Relaxed point defects in Y3HfN4 (Cmmm)

Each is one defect in a periodic cell, named by the atoms that it adds and removes. Nearby atoms may have rearranged, and its site needn't be the most stable one. Unless it was free, the lattice is the bulk crystal's, which may come from another functional.

One interstitial He atom (HeHf6N24Y18), relaxed in r2SCAN with the lattice free:
49
Lattice="-6.8096 0 6.7706 -10.2114 -4.7856 0.0029 20.4228 0 -0.0059" pbc="T T T"
N 13.626 -2.495 0
N 3.413 -2.243 0.02
Y 0.005 -0.014 -0.001
Hf 3.412 -0.035 0.006
Y 13.627 -0.083 0.058
Y -5.085 -2.42 1.695
Y -1.692 -2.41 1.684
Y 1.712 -2.41 1.687
Y 5.105 -2.42 1.676
Y 8.523 -2.42 1.674
Y 11.92 -2.42 1.691
N 1.831 -0.017 1.694
N 5.007 -0.023 1.694
N 8.627 -0.027 1.684
N 11.816 -0.027 1.681
N 15.435 -0.023 1.671
N 18.611 -0.017 1.671
Y 6.816 -0.083 3.307
N -6.797 -2.511 3.391
N 0.009 -2.508 3.382
N 6.816 -2.495 3.365
N 3.408 -2.314 3.38
N 10.226 -2.312 3.376
N -3.394 -2.243 3.351
Hf -3.393 -0.035 3.364
Y 0.014 -0.014 3.371
Hf 3.41 -0.028 3.39
Hf 10.223 -0.03 3.387
Y 13.621 -0.011 3.38
He -3.395 -3.657 5.071
Y -8.506 -2.415 5.074
Y -5.141 -2.383 5.073
Y -1.649 -2.383 5.069
Y 1.716 -2.415 5.067
Y 5.111 -2.411 5.068
Y 8.522 -2.411 5.068
N -4.988 -0.019 5.076
N -1.802 -0.019 5.065
N 1.827 -0.023 5.071
N 4.934 -0.047 5.075
N 8.699 -0.047 5.06
N 11.806 -0.023 5.064
Hf 3.41 -0.03 6.748
Hf 10.223 -0.028 6.745
N -6.798 -2.508 6.759
N 0.007 -2.511 6.75
N -10.198 -2.314 6.762
N 3.407 -2.312 6.759
Y 0.012 -0.011 6.755
